Relaxed surfaces of IrPd2Sb3 (Pnma)

Miller indices refer to the conventional cell with roughly a = 5.6 Å, b = 4.1 Å, c = 21.1 Å. A slab's termination, or an adsorbate's site, needn't be the most stable one. Unless it was free, the lattice is the bulk crystal's, which may come from another functional.

A (001) slab (4 Ir, 8 Pd and 12 Sb atoms), relaxed in r2SCAN with the first 14 atoms held:
24
Lattice="4.0974 0 0 0 5.5833 0 0 0 34.3826" pbc="T T F"
Ir 3.073 0.05 11.821
Pd 3.073 2.839 12.064
Sb 1.024 4.383 13.062
Sb 3.073 1.2 14.276
Pd 1.024 2.744 15.274
Ir 1.024 5.533 15.518
Sb 3.073 4.184 16.587
Sb 1.024 1.295 17.796
Pd 3.073 2.731 18.849
Pd 3.073 5.522 19.125
Sb 1.024 4.086 20.178
Sb 3.073 1.392 21.387
Ir 1.024 2.742 22.456
Pd 1.024 5.536 22.7
Sb 3.073 1.667 7.281
Pd 1.024 0.211 8.343
Pd 1.024 2.95 8.547
Sb 3.073 4.448 9.405
Sb 1.024 1.454 10.788
Sb 3.073 4.02 23.647
Sb 1.024 1.524 24.982
Pd 3.073 0.066 25.9
Ir 3.073 2.895 25.954
Sb 1.024 4.181 27.094

A (001) slab (4 Ir, 8 Pd and 12 Sb atoms), relaxed in r2SCAN:
24
Lattice="4.0974 0 0 0 5.5833 0 0 0 34.3771" pbc="T T F"
Sb 1.024 1.556 7.295
Pd 3.073 5.569 8.403
Ir 3.073 2.734 8.527
Sb 1.024 4.161 9.411
Sb 3.073 1.424 10.74
Pd 1.024 5.568 11.788
Pd 1.024 2.796 11.98
Sb 3.073 4.222 13.076
Sb 1.024 1.379 14.273
Ir 3.073 0.028 15.335
Pd 3.073 2.826 15.558
Sb 1.024 4.37 16.597
Sb 3.073 1.213 17.78
Pd 1.024 2.757 18.819
Ir 1.024 5.555 19.042
Sb 3.073 4.205 20.104
Sb 1.024 1.362 21.302
Pd 3.073 2.787 22.397
Pd 3.073 0.015 22.589
Sb 1.024 4.16 23.638
Sb 3.073 1.422 24.967
Ir 1.024 2.849 25.85
Pd 1.024 0.014 25.974
Sb 3.073 4.027 27.082

A (013) slab (12 Ir, 24 Pd and 36 Sb atoms), relaxed in r2SCAN:
72
Lattice="5.5833 0 0 0 24.5673 0 0 0 23.8167" pbc="T T F"
Sb 4.409 3.098 7.313
Sb 4.279 11.378 7.341
Sb 3.966 15.382 7.313
Sb 4.096 23.661 7.341
Sb 4.124 7.107 7.354
Sb 4.251 19.391 7.354
Pd 2.803 9.211 8.411
Pd 5.572 21.495 8.411
Ir 5.493 0.969 8.499
Pd 2.723 1.209 8.549
Pd 2.693 4.975 8.488
Pd 5.535 9.281 8.515
Ir 2.882 13.253 8.499
Pd 0.069 13.493 8.549
Pd 0.098 17.258 8.488
Pd 2.84 21.565 8.515
Ir 5.442 5.223 8.575
Ir 2.933 17.506 8.575
Sb 1.398 7.173 9.413
Sb 1.413 11.296 9.447
Sb 1.394 19.456 9.413
Sb 1.378 23.579 9.447
Sb 1.129 3.098 9.536
Sb 1.662 15.381 9.536
Sb 4.309 1.024 10.788
Sb 4.157 5.098 10.811
Sb 4.1 9.23 10.771
Sb 4.066 13.308 10.788
Sb 4.218 17.382 10.811
Sb 4.275 21.513 10.771
Pd 2.723 3.015 11.839
Ir 2.721 11.223 11.836
Pd 0.069 15.298 11.839
Ir 0.071 23.507 11.836
Pd 2.731 7.13 11.886
Pd 5.523 7.204 11.931
Pd 0.06 19.414 11.886
Pd 2.852 19.487 11.931
Ir 5.512 3.11 11.98
Pd 5.514 11.319 11.978
Ir 2.862 15.394 11.98
Pd 2.861 23.603 11.978
Sb 1.275 1.026 13.029
Sb 1.308 5.104 13.045
Sb 1.366 9.235 13.006
Sb 1.517 13.31 13.029
Sb 1.484 17.388 13.045
Sb 1.426 21.519 13.006
Sb 3.921 11.236 14.281
Sb 4.454 23.52 14.281
Sb 4.205 3.038 14.37
Sb 4.189 7.161 14.403
Sb 4.17 15.322 14.37
Sb 4.186 19.445 14.403
Ir 2.65 9.111 15.242
Ir 0.142 21.395 15.242
Pd 2.861 0.841 15.268
Ir 0.09 1.081 15.318
Pd 2.743 5.052 15.302
Pd 5.485 9.359 15.329
Pd 5.514 13.125 15.268
Ir 2.701 13.365 15.318
Pd 0.048 17.336 15.302
Pd 2.89 21.643 15.329
Pd 0.011 5.122 15.406
Pd 2.781 17.406 15.406
Sb 1.488 2.956 16.475
Sb 1.332 7.226 16.462
Sb 1.618 11.235 16.504
Sb 1.304 15.24 16.475
Sb 1.459 19.51 16.462
Sb 1.174 23.519 16.504

A (012) slab (12 Ir, 24 Pd and 36 Sb atoms), relaxed in r2SCAN with the first 30 atoms held:
72
Lattice="5.5833 0 0 0 22.7949 0 0 0 26.8713" pbc="T T F"
Ir 2.742 10.777 11.182
Pd 5.536 11.005 11.269
Sb 1.497 17.089 11.418
Sb 4.383 0.538 11.628
Pd 2.731 6.675 11.797
Pd 5.522 6.932 11.896
Sb 1.591 13.069 12.064
Sb 4.288 19.313 12.274
Pd 2.744 2.602 12.423
Ir 5.533 2.83 12.511
Sb 1.392 9.043 12.709
Sb 4.191 15.225 12.895
Ir 0.05 21.438 13.093
Pd 2.839 21.666 13.181
Sb 1.295 4.955 13.33
Sb 3.992 11.199 13.54
Pd 0.061 17.336 13.708
Pd 2.853 17.593 13.807
Sb 1.2 0.935 13.976
Sb 4.086 7.179 14.186
Pd 0.047 13.263 14.335
Ir 2.842 13.491 14.422
Sb 1.399 19.704 14.621
Sb 4.184 3.091 14.807
Ir 2.742 9.304 15.005
Pd 5.536 9.532 15.093
Sb 1.497 15.616 15.241
Sb 4.383 21.86 15.451
Pd 2.731 5.202 15.62
Pd 5.522 5.459 15.719
Sb 4.077 6.05 7.33
Sb 4.487 2.032 7.881
Pd 2.766 8.214 8.242
Pd 5.557 8.165 8.293
Sb 4.156 20.877 8.577
Pd 2.727 4.038 8.738
Ir 5.46 4.361 8.794
Sb 1.31 10.413 8.903
Sb 4.214 16.697 9.258
Ir 5.554 0.118 9.392
Pd 2.78 0.391 9.404
Sb 1.441 6.327 9.45
Sb 3.955 12.754 9.731
Pd 0.036 18.872 10.024
Pd 2.87 19.022 10.049
Sb 1.169 2.406 10.097
Sb 4.153 8.722 10.41
Pd 0.086 14.801 10.674
Ir 2.895 14.975 10.711
Sb 1.42 21.155 10.706
Sb 4.187 4.577 11.036
Sb 1.558 11.582 15.837
Pd 2.792 1.126 16.159
Ir 0.002 1.346 16.19
Sb 4.159 17.869 16.247
Sb 1.417 7.51 16.46
Sb 4.18 13.757 16.814
Ir 0.099 19.928 16.815
Pd 2.854 20.2 16.864
Sb 1.333 3.381 17.115
Sb 3.972 9.74 17.372
Pd 0.043 15.903 17.449
Pd 2.783 15.989 17.562
Sb 1.114 22.242 17.685
Sb 4.215 5.78 18.12
Pd 5.544 11.752 18.106
Ir 2.721 11.974 18.099
Sb 1.448 18.244 18.285
Ir 2.741 7.876 18.577
Pd 5.571 8.076 18.61
Sb 1.333 14.031 18.925
Sb 1.606 10.044 19.614

A (011) slab (12 Ir, 24 Pd and 36 Sb atoms), relaxed in r2SCAN with the first 24 atoms held:
72
Lattice="5.5833 0 0 0 21.662 0 0 0 25.9531" pbc="T T F"
Sb 4.184 3.059 11.183
Sb 4.191 13.89 11.183
Pd 2.731 5.28 11.611
Pd 0.061 16.111 11.611
Pd 5.522 5.551 11.663
Pd 2.853 16.382 11.663
Sb 1.392 7.772 12.091
Sb 1.399 18.603 12.091
Sb 3.992 10.041 12.528
Sb 4.383 20.872 12.528
Pd 2.744 1.382 12.947
Pd 0.047 12.213 12.947
Ir 5.533 1.621 12.993
Ir 2.842 12.452 12.993
Sb 1.295 3.858 13.424
Sb 1.497 14.689 13.424
Sb 4.086 6.198 13.874
Sb 4.288 17.029 13.874
Ir 2.742 8.435 14.305
Ir 0.05 19.266 14.305
Pd 5.536 8.674 14.351
Pd 2.839 19.505 14.351
Sb 1.2 0.015 14.77
Sb 1.591 10.846 14.77
Sb 3.996 3.875 7.33
Sb 4.379 14.706 7.33
Pd 5.561 6.037 7.926
Pd 2.779 6.226 7.915
Pd 2.814 16.868 7.926
Pd 0.013 17.057 7.915
Sb 1.228 8.425 8.092
Sb 1.564 19.256 8.092
Sb 4.562 0.067 8.413
Sb 3.813 10.898 8.413
Ir 5.484 2.492 9.029
Ir 2.891 13.323 9.029
Pd 2.742 2.062 9.062
Pd 0.049 12.893 9.062
Sb 1.5 4.497 9.378
Sb 1.292 15.329 9.378
Sb 4.238 7.101 9.905
Sb 4.137 17.932 9.905
Pd 5.487 9.619 10.216
Pd 2.888 20.45 10.216
Ir 2.702 9.186 10.254
Ir 0.09 20.017 10.254
Sb 1.127 0.784 10.716
Sb 1.664 11.615 10.716
Sb 4.174 2.291 15.28
Sb 4.201 13.122 15.28
Pd 2.74 4.535 15.711
Pd 5.527 4.682 15.702
Pd 0.051 15.366 15.711
Pd 2.848 15.513 15.702
Sb 1.383 6.911 16.034
Sb 1.409 17.742 16.034
Sb 4.021 9.284 16.55
Sb 4.354 20.115 16.55
Pd 2.786 0.595 16.936
Ir 0.014 0.769 16.92
Pd 0.006 11.426 16.936
Ir 2.778 11.6 16.92
Sb 1.32 2.963 17.457
Sb 1.472 13.794 17.457
Sb 4.218 5.508 18.008
Ir 2.753 7.658 18.028
Sb 4.157 16.339 18.008
Ir 0.039 18.489 18.028
Pd 0.004 7.846 18.081
Pd 2.788 18.677 18.081
Sb 1.627 9.962 18.713
Sb 1.165 20.793 18.713
